Relaxed structures from a DFT study of these cases, among others:
- tricarbonyl(1,3-cyclohexadiene)ruthenium adsorbed on a full inhibitor layer of butanal (bound by butanal → C4H7O* + ½ H2; 3.8 per nm²) on bare Ru(0001)
- the reaction Ru(chd)(CO)3 → Ru(chd)(CO)2* + CO* (Ru(chd)(CO)3 = tricarbonyl(1,3-cyclohexadiene)ruthenium) at a full inhibitor layer of butanal (bound by butanal → C4H7O* + ½ H2; 3.8 per nm²) on bare Ru(0001)
- the reaction Ru(chd)(CO)3 → C9H7O3Ru* + H* (by C-H scission; Ru(chd)(CO)3 = tricarbonyl(1,3-cyclohexadiene)ruthenium) at a full inhibitor layer of butanal (bound by butanal → C4H7O* + ½ H2; 3.8 per nm²) on bare Ru(0001)
- the reaction [C4H7O]* + Ru(chd)(CO)3 → [C4H7O]Ru(chd)(CO)2* + CO (Ru(chd)(CO)3 = tricarbonyl(1,3-cyclohexadiene)ruthenium) at a full inhibitor layer of butanal (bound by butanal → C4H7O* + ½ H2; 3.8 per nm²) on bare Ru(0001)
- tricarbonyl(1,3-cyclohexadiene)ruthenium adsorbed on a full inhibitor layer of butanal (bound by butanal → C4H7O* + ½ H2; 3.8 per nm²), less one molecule per cell, on bare Ru(0001)
- the reaction Ru(chd)(CO)3 → C9H7O3Ru* + H* (by C-H scission; Ru(chd)(CO)3 = tricarbonyl(1,3-cyclohexadiene)ruthenium) at a full inhibitor layer of butanal (bound by butanal → C4H7O* + ½ H2; 3.8 per nm²), less one molecule per cell, on bare Ru(0001)
- the reaction Ru(chd)(CO)3 → Ru(chd)(CO)2* + CO* (Ru(chd)(CO)3 = tricarbonyl(1,3-cyclohexadiene)ruthenium) at a full inhibitor layer of butanal (bound by butanal → C4H7O* + ½ H2; 3.8 per nm²), less one molecule per cell, on bare Ru(0001)
- the reaction Ru(chd)(CO)3 → Ru(chd)(CO)3* (between the inhibitors; Ru(chd)(CO)3 = tricarbonyl(1,3-cyclohexadiene)ruthenium) at a full inhibitor layer of butanal (bound by butanal → C4H7O* + ½ H2; 3.8 per nm²), less one molecule per cell, on bare Ru(0001)

They can include metastable forms and reference structures, such as a clean host or a free molecule. Learned potentials proposed many of the starting structures, and made any amorphous part.

A slab (C33H50O9Ru101), relaxed in r2SCAN+rVV10 with the first 50 atoms held:
193
Lattice="13.485 0 0 -6.7425 11.6784 0 0 0 30" pbc="T T F"
Ru 0 1.557 6
Ru 2.697 1.557 6
Ru 5.394 1.557 6
Ru 8.091 1.557 6
Ru 10.788 1.557 6
Ru -1.349 3.893 6
Ru 1.348 3.893 6
Ru 4.045 3.893 6
Ru 6.742 3.893 6
Ru 9.439 3.893 6
Ru -2.697 6.229 6
Ru 0 6.229 6
Ru 2.697 6.229 6
Ru 5.394 6.229 6
Ru 8.091 6.229 6
Ru -4.046 8.564 6
Ru -1.349 8.564 6
Ru 1.348 8.564 6
Ru 4.045 8.564 6
Ru 6.742 8.564 6
Ru -5.394 10.9 6
Ru -2.697 10.9 6
Ru 0 10.9 6
Ru 2.697 10.9 6
Ru 5.394 10.9 6
Ru 1.348 0.779 8.126
Ru 4.045 0.779 8.126
Ru 6.742 0.779 8.126
Ru 9.439 0.779 8.126
Ru 12.136 0.779 8.126
Ru 0 3.114 8.126
Ru 2.697 3.114 8.126
Ru 5.394 3.114 8.126
Ru 8.091 3.114 8.126
Ru 10.788 3.114 8.126
Ru -1.349 5.45 8.126
Ru 1.348 5.45 8.126
Ru 4.045 5.45 8.126
Ru 6.742 5.45 8.126
Ru 9.439 5.45 8.126
Ru -2.697 7.786 8.126
Ru 0 7.786 8.126
Ru 2.697 7.786 8.126
Ru 5.394 7.786 8.126
Ru 8.091 7.786 8.126
Ru -4.046 10.121 8.126
Ru -1.349 10.121 8.126
Ru 1.348 10.121 8.126
Ru 4.045 10.121 8.126
Ru 6.742 10.121 8.126
Ru 5.385 1.556 10.24
Ru 10.775 1.563 10.236
Ru 1.347 3.888 10.234
Ru 4.044 3.885 10.245
Ru -2.692 6.233 10.243
Ru 0.008 6.208 10.23
Ru 2.682 6.236 10.248
Ru 5.404 6.211 10.23
Ru 8.079 6.23 10.247
Ru -1.358 8.565 10.233
Ru 1.345 8.558 10.241
Ru 4.044 8.564 10.239
Ru -2.703 10.903 10.246
Ru 0.002 10.899 10.241
Ru 5.392 10.893 10.222
Ru 2.697 1.533 10.263
Ru 8.097 1.548 10.267
Ru -0.003 1.553 10.266
Ru -1.356 3.882 10.262
Ru 6.73 3.904 10.258
Ru 9.447 3.884 10.258
Ru -4.067 8.562 10.26
Ru 6.758 8.552 10.255
Ru -5.389 10.888 10.269
Ru 2.681 10.903 10.276
Ru 1.33 0.763 12.311
Ru 6.731 0.781 12.287
Ru 12.128 0.785 12.272
Ru 2.687 3.096 12.281
Ru 5.363 3.118 12.299
Ru 8.076 3.099 12.283
Ru 10.783 3.091 12.337
Ru -1.362 5.434 12.271
Ru 1.369 5.441 12.303
Ru 4.049 5.441 12.261
Ru 9.472 5.459 12.289
Ru -0.048 7.732 12.325
Ru 5.321 7.736 12.338
Ru -2.667 7.807 12.299
Ru 2.713 7.793 12.292
Ru -4.066 10.106 12.347
Ru -1.305 10.122 12.275
Ru 1.271 10.109 12.314
Ru 4.101 10.125 12.252
Ru 4.034 0.739 12.412
Ru 9.414 0.728 12.4
Ru 0.02 3.086 12.359
Ru 6.776 5.402 12.37
Ru 8.112 7.754 12.366
Ru 6.674 10.116 12.433
C -5.328 10.296 13.867
H 9.291 5.696 14.149
O -0.044 9.821 14.072
O 5.223 9.938 14.066
H 2.362 3.353 14.247
C 1.33 3.856 14.214
C 8.193 6.107 14.189
C -1.219 7.699 14.245
C 4.145 7.749 14.231
H 3.173 8.335 14.181
H -2.135 8.36 14.227
H 6.237 1.083 14.348
C 10.569 1.385 14.278
C 5.218 1.583 14.268
O 10.692 2.702 14.336
O 5.199 2.896 14.311
H 7.513 2.919 14.266
O 1.34 5.16 14.333
C -0.028 8.489 14.347
C 5.281 8.611 14.329
H 11.52 0.79 14.358
H -1.082 5.52 14.448
C 7.263 5.079 14.51
O 8.103 7.38 14.471
C 9.378 0.679 14.618
H 1.374 1.188 14.578
C 0.238 3.006 14.561
H 3.693 5.65 14.646
C 4.112 0.778 14.651
H 8.565 1.339 14.906
C 7.851 3.759 14.931
H 8.939 3.784 14.874
H 6.127 8.298 14.94
H 3.273 1.384 14.982
H -0.626 3.504 14.993
C -1.418 6.408 15.025
H 0.789 8.159 14.986
O -5.42 10.353 15.05
H -0.266 0.982 15.13
H 6.378 5.38 15.054
H 1.888 10.41 15.125
C 0.576 1.671 15.171
H -2.492 6.278 15.152
C 4.07 6.555 15.153
H -1.521 10.698 15.154
H 3.633 10.591 15.299
C 2.678 11.093 15.443
H 5.075 6.335 15.504
H -3.239 10.598 15.528
C -2.372 11.26 15.532
H 2.18 7.111 16.047
H -3.21 8.224 16.161
H 0.346 6.241 16.277
H 6.352 3.316 16.445
C 7.436 3.37 16.351
C -0.732 6.334 16.384
C 3.191 6.854 16.361
C 1.052 1.785 16.619
H 7.87 2.412 16.642
H 1.934 2.426 16.701
H 9.696 5.846 16.683
H -1.089 5.459 16.932
H 3.602 7.695 16.926
C 2.49 11.413 16.927
C 4.681 0.046 16.959
H 5.548 0.713 16.968
H 1.296 0.796 17.014
H 7.801 4.128 17.047
H 3.132 5.99 17.025
H -0.96 7.221 16.98
H 8.242 0.156 17.117
Ru 7.595 7.873 17.096
C -3.689 7.954 17.097
H 0.265 2.216 17.243
C 6.343 9.269 17.155
H 9.982 0.45 17.275
O 5.602 10.143 17.285
H 3.843 0.595 17.397
C 9.431 6.614 17.406
H 2.592 10.508 17.529
C 6.41 6.535 17.635
H -1.836 10.874 17.606
H -4.059 10.015 17.726
C -4.21 8.964 17.931
O 5.769 5.745 18.187
H 8.876 5.23 18.947
C 9.428 6.168 18.856
C 8.39 8.455 18.961
H -3.028 5.95 19.167
H 7.829 9.197 19.523
C 8.812 7.246 19.765
H 7.94 6.851 20.292
H -3.961 7.56 20.538

A slab (C24H42O6Ru100), relaxed in r2SCAN+rVV10 with the first 50 atoms held:
172
Lattice="13.485 0 0 -6.7425 11.6784 0 0 0 25" pbc="T T F"
Ru 0 1.557 6
Ru 2.697 1.557 6
Ru 5.394 1.557 6
Ru 8.091 1.557 6
Ru 10.788 1.557 6
Ru -1.349 3.893 6
Ru 1.348 3.893 6
Ru 4.045 3.893 6
Ru 6.742 3.893 6
Ru 9.439 3.893 6
Ru -2.697 6.229 6
Ru 0 6.229 6
Ru 2.697 6.229 6
Ru 5.394 6.229 6
Ru 8.091 6.229 6
Ru -4.046 8.564 6
Ru -1.349 8.564 6
Ru 1.348 8.564 6
Ru 4.045 8.564 6
Ru 6.742 8.564 6
Ru -5.394 10.9 6
Ru -2.697 10.9 6
Ru 0 10.9 6
Ru 2.697 10.9 6
Ru 5.394 10.9 6
Ru 1.348 0.779 8.126
Ru 4.045 0.779 8.126
Ru 6.742 0.779 8.126
Ru 9.439 0.779 8.126
Ru 12.136 0.779 8.126
Ru 0 3.114 8.126
Ru 2.697 3.114 8.126
Ru 5.394 3.114 8.126
Ru 8.091 3.114 8.126
Ru 10.788 3.114 8.126
Ru -1.349 5.45 8.126
Ru 1.348 5.45 8.126
Ru 4.045 5.45 8.126
Ru 6.742 5.45 8.126
Ru 9.439 5.45 8.126
Ru -2.697 7.786 8.126
Ru 0 7.786 8.126
Ru 2.697 7.786 8.126
Ru 5.394 7.786 8.126
Ru 8.091 7.786 8.126
Ru -4.046 10.121 8.126
Ru -1.349 10.121 8.126
Ru 1.348 10.121 8.126
Ru 4.045 10.121 8.126
Ru 6.742 10.121 8.126
Ru 5.384 1.558 10.234
Ru 10.776 1.561 10.234
Ru 1.346 3.89 10.239
Ru -2.691 6.235 10.239
Ru 0.009 6.212 10.233
Ru 5.403 6.215 10.236
Ru 8.078 6.237 10.235
Ru -1.352 8.563 10.238
Ru 4.042 8.563 10.249
Ru 6.75 8.553 10.245
Ru 0 10.898 10.239
Ru 5.392 10.888 10.242
Ru 2.693 1.545 10.257
Ru 8.093 1.549 10.268
Ru -0.001 1.56 10.262
Ru -1.356 3.883 10.262
Ru 4.046 3.885 10.251
Ru 6.73 3.904 10.259
Ru 9.445 3.881 10.254
Ru 2.684 6.237 10.252
Ru -4.063 8.568 10.263
Ru 1.348 8.555 10.252
Ru -5.395 10.893 10.264
Ru -2.713 10.904 10.267
Ru 2.682 10.902 10.288
Ru 1.334 0.736 12.29
Ru 6.725 0.78 12.285
Ru 12.132 0.777 12.273
Ru 2.687 3.102 12.288
Ru 5.369 3.105 12.313
Ru 8.074 3.102 12.285
Ru 10.781 3.1 12.334
Ru -1.36 5.437 12.269
Ru 1.368 5.444 12.311
Ru 4.055 5.439 12.267
Ru 9.475 5.454 12.28
Ru -2.668 7.811 12.295
Ru 2.719 7.788 12.305
Ru 8.118 7.786 12.335
Ru -4.067 10.118 12.294
Ru -1.299 10.125 12.27
Ru 1.275 10.111 12.321
Ru 4.102 10.124 12.277
Ru 6.692 10.13 12.326
Ru 4.008 0.742 12.397
Ru 9.407 0.74 12.401
Ru 0.018 3.083 12.367
Ru 6.774 5.409 12.366
Ru -0.052 7.734 12.352
Ru 5.329 7.739 12.358
H 9.342 5.701 14.112
C 8.25 6.159 14.139
O -0.113 9.863 14.093
O 5.334 9.944 14.08
H 2.357 3.326 14.247
C 1.324 3.826 14.209
H -2.184 8.358 14.203
H 3.254 8.359 14.215
H 11.513 0.811 14.331
C 5.16 1.442 14.274
C 10.563 1.412 14.257
O 10.689 2.728 14.335
O 5.211 2.763 14.318
H 7.481 3.003 14.315
O 1.331 5.133 14.34
C -1.256 7.713 14.255
C 4.219 7.772 14.283
H 6.143 0.888 14.371
O 8.206 7.437 14.381
C -0.082 8.53 14.367
C 5.369 8.621 14.363
C 7.285 5.172 14.508
H -1.245 5.534 14.532
C 3.97 0.739 14.613
C 9.365 0.718 14.608
H 1.274 1.086 14.643
C 0.228 2.982 14.561
H 3.787 5.673 14.729
H 3.201 1.433 14.943
H 8.575 1.393 14.926
H 8.914 3.835 14.947
H -0.63 3.501 14.982
C 7.824 3.842 14.974
H 0.731 8.219 15.02
H 6.225 8.296 14.956
H -2.04 10.437 14.964
H 6.425 5.536 15.055
C -1.478 6.46 15.095
H 3.481 10.493 15.085
H -0.36 1.027 15.239
C 0.528 1.659 15.225
C 4.112 6.598 15.234
H -3.764 10.64 15.248
H -2.551 6.408 15.296
H 1.731 10.577 15.282
C -2.783 11.118 15.374
C 2.664 11.128 15.424
H 5.097 6.4 15.657
H 2.154 7.116 15.975
H 0.346 6.246 16.248
H 6.257 3.453 16.422
C 7.345 3.493 16.382
C -0.718 6.398 16.414
C 3.147 6.909 16.37
C 1.028 1.844 16.658
H 1.956 2.421 16.684
H 7.742 2.528 16.707
H 3.485 7.784 16.931
C -2.485 11.334 16.86
C 2.855 11.445 16.909
H 5.268 0.051 16.99
H -1.082 5.56 17.012
H -0.864 7.316 16.989
H 10.537 0.299 17.078
H 1.207 0.88 17.139
H 7.697 4.252 17.086
H 3.062 6.065 17.058
H 0.285 2.386 17.249
H 3.561 0.365 17.312
H 8.787 0.393 17.289
H -2.555 10.394 17.411
H 2.873 10.529 17.502

A slab (C33H50O9Ru101), relaxed in r2SCAN+rVV10 with the first 50 atoms held:
193
Lattice="13.485 0 0 -6.7425 11.6784 0 0 0 30" pbc="T T F"
Ru 0 1.557 6
Ru 2.697 1.557 6
Ru 5.394 1.557 6
Ru 8.091 1.557 6
Ru 10.788 1.557 6
Ru -1.349 3.893 6
Ru 1.348 3.893 6
Ru 4.045 3.893 6
Ru 6.742 3.893 6
Ru 9.439 3.893 6
Ru -2.697 6.229 6
Ru 0 6.229 6
Ru 2.697 6.229 6
Ru 5.394 6.229 6
Ru 8.091 6.229 6
Ru -4.046 8.564 6
Ru -1.349 8.564 6
Ru 1.348 8.564 6
Ru 4.045 8.564 6
Ru 6.742 8.564 6
Ru -5.394 10.9 6
Ru -2.697 10.9 6
Ru 0 10.9 6
Ru 2.697 10.9 6
Ru 5.394 10.9 6
Ru 1.348 0.779 8.126
Ru 4.045 0.779 8.126
Ru 6.742 0.779 8.126
Ru 9.439 0.779 8.126
Ru 12.136 0.779 8.126
Ru 0 3.114 8.126
Ru 2.697 3.114 8.126
Ru 5.394 3.114 8.126
Ru 8.091 3.114 8.126
Ru 10.788 3.114 8.126
Ru -1.349 5.45 8.126
Ru 1.348 5.45 8.126
Ru 4.045 5.45 8.126
Ru 6.742 5.45 8.126
Ru 9.439 5.45 8.126
Ru -2.697 7.786 8.126
Ru 0 7.786 8.126
Ru 2.697 7.786 8.126
Ru 5.394 7.786 8.126
Ru 8.091 7.786 8.126
Ru -4.046 10.121 8.126
Ru -1.349 10.121 8.126
Ru 1.348 10.121 8.126
Ru 4.045 10.121 8.126
Ru 6.742 10.121 8.126
Ru 10.803 1.548 10.235
Ru 5.395 1.557 10.247
Ru 8.089 1.558 10.244
Ru 4.043 3.876 10.213
Ru 9.443 3.879 10.24
Ru -0.002 6.218 10.249
Ru 8.082 6.236 10.225
Ru -1.352 8.566 10.231
Ru 1.346 8.556 10.237
Ru 6.75 8.566 10.24
Ru -0.022 10.907 10.245
Ru 2.697 10.888 10.232
Ru 5.379 10.904 10.244
Ru 2.694 1.543 10.258
Ru -0.001 1.558 10.28
Ru -1.342 3.875 10.272
Ru 1.339 3.882 10.264
Ru 6.735 3.9 10.281
Ru -2.695 6.234 10.26
Ru 2.685 6.227 10.251
Ru 5.398 6.222 10.255
Ru -4.047 8.568 10.261
Ru 4.041 8.565 10.251
Ru -5.399 10.897 10.253
Ru -2.697 10.902 10.258
Ru 1.339 0.768 12.289
Ru 6.763 0.779 12.288
Ru 12.151 0.776 12.301
Ru 2.749 3.112 12.293
Ru 5.328 3.133 12.291
Ru 8.147 3.123 12.276
Ru 10.729 3.11 12.318
Ru -1.374 5.433 12.268
Ru 9.439 5.448 12.268
Ru 1.321 5.458 12.322
Ru 4.038 5.467 12.268
Ru 0.015 7.775 12.301
Ru 2.67 7.784 12.299
Ru 5.385 7.771 12.271
Ru 8.098 7.772 12.313
Ru -4.069 10.129 12.284
Ru -1.332 10.121 12.308
Ru 1.345 10.103 12.254
Ru 4.014 10.119 12.317
Ru 4.006 0.749 12.442
Ru 9.367 0.737 12.37
Ru -0.033 3.087 12.435
Ru 6.723 5.418 12.398
Ru -2.673 7.752 12.374
Ru 6.724 10.118 12.362
H 4.031 6.982 13.336
O 9.451 2.953 14.097
O 4.064 3.173 14.063
H 7.351 1.413 14.244
C 7.934 6.068 14.212
H -0.355 7.882 14.201
C -1.36 8.458 14.159
C 8.287 0.804 14.31
C 9.467 1.616 14.348
O 1.047 5.317 14.347
H 8.89 5.465 14.286
O 8.048 7.38 14.316
O -1.277 9.759 14.32
C 4.378 1.892 14.366
O 4.205 10.173 14.364
C 5.445 10.617 14.362
H 12.334 0.018 14.542
C 0.878 4.009 14.452
C 6.546 9.743 14.512
C 3.439 0.872 14.624
H 2.395 1.197 14.648
C -0.382 3.384 14.62
C 6.738 5.392 14.602
C -2.484 7.674 14.566
H 1.768 3.432 14.739
H -1.226 4.064 14.722
H 6.246 8.705 14.66
H 5.366 1.774 14.817
H 5.979 6.103 14.926
H -3.319 8.259 14.944
H -4.848 9.661 14.855
H 0.744 10.581 14.928
H 10.287 1.269 14.98
H 7.445 3.408 15.028
H 2.671 8.946 15.001
H -2.88 5.601 15.117
H -1.192 6.074 15.138
H 3.266 5.18 15.329
C -5.731 10.114 15.317
H -5.584 11.196 15.281
C 1.433 11.348 15.3
H 0.373 1.526 15.385
H 12.111 1.675 15.446
C -2.206 6.424 15.368
H 2.421 10.901 15.405
H 5.792 3.736 15.54
C 6.794 4.162 15.471
H 4.64 7.618 15.473
C 2.551 8.012 15.53
C -0.444 2.227 15.585
H -3.328 10.62 15.63
H -1.828 11.468 15.713
C -2.907 11.616 15.742
C 3.692 7.247 15.84
H 0.467 8.351 16.092
C 3.533 5.793 16.201
C 1.339 7.724 16.22
H 6.725 0.709 16.552
H 4.459 5.397 16.617
C 7.68 0.186 16.653
H 8.356 4.847 16.816
H 7.475 8.547 16.776
C 7.634 9.629 16.761
C 7.32 4.502 16.869
C -2.329 6.719 16.865
C -0.372 2.707 17.036
C 3.424 0.546 17.083
H 2.341 0.693 17.14
H 8.398 0.888 17.085
C 1.301 6.579 17.068
H -3.352 7.017 17.111
H 3.895 1.525 17.223
H 0.568 3.235 17.221
H -1.675 7.546 17.161
H -1.192 3.396 17.253
H 6.735 5.301 17.336
C 2.449 5.805 17.251
H -4.948 9.848 17.335
H 6.789 10.11 17.264
H 0.789 11.045 17.363
H 7.286 3.629 17.527
H -2.079 5.842 17.468
H -0.439 1.87 17.736
H 0.424 6.41 17.683
C 3.491 9.845 17.706
O 3.925 10.899 17.678
Ru 2.896 8.024 17.83
H -3.022 11.584 17.918
H 2.424 5.026 18.004
C 4.489 7.464 18.72
O 5.446 7.105 19.227
C 1.868 8.403 19.413
O 1.291 8.628 20.371

A slab (C33H50O9Ru101), relaxed in r2SCAN+rVV10 with the first 50 atoms held:
193
Lattice="13.485 0 0 -6.7425 11.6784 0 0 0 30" pbc="T T F"
Ru 0 1.557 6
Ru 2.697 1.557 6
Ru 5.394 1.557 6
Ru 8.091 1.557 6
Ru 10.788 1.557 6
Ru -1.349 3.893 6
Ru 1.348 3.893 6
Ru 4.045 3.893 6
Ru 6.742 3.893 6
Ru 9.439 3.893 6
Ru -2.697 6.229 6
Ru 0 6.229 6
Ru 2.697 6.229 6
Ru 5.394 6.229 6
Ru 8.091 6.229 6
Ru -4.046 8.564 6
Ru -1.349 8.564 6
Ru 1.348 8.564 6
Ru 4.045 8.564 6
Ru 6.742 8.564 6
Ru -5.394 10.9 6
Ru -2.697 10.9 6
Ru 0 10.9 6
Ru 2.697 10.9 6
Ru 5.394 10.9 6
Ru 1.348 0.779 8.126
Ru 4.045 0.779 8.126
Ru 6.742 0.779 8.126
Ru 9.439 0.779 8.126
Ru 12.136 0.779 8.126
Ru 0 3.114 8.126
Ru 2.697 3.114 8.126
Ru 5.394 3.114 8.126
Ru 8.091 3.114 8.126
Ru 10.788 3.114 8.126
Ru -1.349 5.45 8.126
Ru 1.348 5.45 8.126
Ru 4.045 5.45 8.126
Ru 6.742 5.45 8.126
Ru 9.439 5.45 8.126
Ru -2.697 7.786 8.126
Ru 0 7.786 8.126
Ru 2.697 7.786 8.126
Ru 5.394 7.786 8.126
Ru 8.091 7.786 8.126
Ru -4.046 10.121 8.126
Ru -1.349 10.121 8.126
Ru 1.348 10.121 8.126
Ru 4.045 10.121 8.126
Ru 6.742 10.121 8.126
Ru 10.803 1.548 10.235
Ru 5.395 1.557 10.248
Ru 8.089 1.558 10.243
Ru 4.043 3.878 10.215
Ru 9.443 3.879 10.242
Ru 2.685 6.228 10.249
Ru 8.083 6.237 10.225
Ru -1.351 8.565 10.232
Ru 1.344 8.558 10.239
Ru 6.75 8.565 10.242
Ru -0.021 10.907 10.243
Ru 2.694 10.887 10.227
Ru 5.378 10.903 10.242
Ru 2.694 1.544 10.259
Ru -0.001 1.56 10.28
Ru -1.341 3.875 10.274
Ru 1.338 3.883 10.261
Ru 6.736 3.899 10.282
Ru -2.696 6.233 10.26
Ru -0.004 6.219 10.25
Ru 5.397 6.222 10.256
Ru -4.046 8.568 10.262
Ru 4.043 8.565 10.25
Ru -5.399 10.896 10.253
Ru -2.697 10.902 10.258
Ru 1.342 0.768 12.288
Ru 6.762 0.778 12.287
Ru 12.154 0.777 12.298
Ru 2.748 3.114 12.291
Ru 5.329 3.132 12.291
Ru 8.148 3.12 12.279
Ru 10.729 3.109 12.321
Ru -1.374 5.432 12.269
Ru 9.438 5.448 12.27
Ru 1.321 5.458 12.319
Ru 4.035 5.469 12.27
Ru 0.013 7.775 12.306
Ru 2.678 7.786 12.294
Ru 5.381 7.774 12.274
Ru 8.095 7.773 12.314
Ru -4.07 10.13 12.284
Ru -1.333 10.118 12.308
Ru 1.346 10.103 12.253
Ru 4.011 10.124 12.311
Ru 9.365 0.733 12.362
Ru 4.007 0.75 12.446
Ru 6.722 5.414 12.394
Ru -2.673 7.75 12.375
Ru 6.723 10.119 12.367
Ru -0.031 3.086 12.453
H 4.027 6.995 13.365
O 9.446 2.932 14.102
O 4.066 3.184 14.065
H 7.358 1.386 14.246
C 7.915 6.067 14.212
H -0.365 7.902 14.23
C -1.374 8.466 14.18
C 8.294 0.776 14.308
C 9.471 1.593 14.344
O 1.09 5.264 14.339
H 8.873 5.47 14.294
O 8.022 7.38 14.317
O -1.309 9.768 14.321
C 5.477 10.669 14.338
C 4.384 1.901 14.367
C 0.9 3.951 14.438
O 4.218 10.264 14.351
H 12.395 0.066 14.514
C 6.548 9.762 14.519
C 3.45 0.878 14.629
C -0.366 3.352 14.647
C 6.721 5.381 14.591
C -2.497 7.671 14.566
H 2.404 1.197 14.656
H 1.785 3.368 14.722
H 6.222 8.733 14.678
H 5.373 1.786 14.815
H -1.199 4.042 14.769
H -4.839 9.656 14.845
H 5.94 6.082 14.884
H -3.34 8.243 14.949
H 0.679 10.595 14.943
H 10.299 1.244 14.963
H 7.419 3.393 15.016
H -2.905 5.604 15.122
H -1.213 6.044 15.053
H 1.616 8.422 15.087
H 0.339 1.447 15.337
C -2.205 6.413 15.345
H 4.063 8.615 15.32
C -5.716 10.114 15.315
H -5.558 11.194 15.286
C 1.426 11.315 15.295
H 2.388 10.804 15.367
H 12.095 1.687 15.519
C 6.784 4.155 15.468
C -0.423 2.186 15.601
H 5.781 3.737 15.559
H -3.305 10.629 15.642
C 2.151 7.697 15.687
H -1.811 11.489 15.726
C 3.573 7.743 15.755
C -2.892 11.628 15.751
H 3.643 4.842 15.875
C 1.474 6.691 16.432
H 0.396 6.735 16.522
H 6.811 0.75 16.584
C 4.251 6.817 16.559
C 7.739 0.176 16.662
H 5.309 6.967 16.732
H 8.372 4.84 16.783
C 3.627 5.46 16.785
C -2.242 6.698 16.85
H 7.522 8.537 16.766
C 7.659 9.622 16.758
C 7.341 4.484 16.856
C 3.433 0.561 17.09
H 2.348 0.696 17.146
H 8.503 0.839 17.077
C -0.22 2.629 17.051
H -1.591 7.539 17.11
H 3.893 1.545 17.226
H 0.781 3.047 17.184
C 2.22 5.8 17.218
H -3.253 6.973 17.159
H -0.949 3.396 17.328
H -4.924 9.854 17.33
H 6.807 10.086 17.264
H 6.759 5.265 17.354
H -1.936 5.825 17.434
H 0.817 11.045 17.374
H 7.335 3.6 17.5
H 4.153 4.92 17.572
H -0.332 1.789 17.742
H 1.684 5.137 17.886
Ru 2.73 7.951 17.863
C 3.47 9.727 17.885
O 3.958 10.757 17.91
H -3.007 11.605 17.927
C 1.14 8.542 18.745
O 0.187 8.872 19.278
C 3.614 7.314 19.436
O 4.15 6.907 20.357
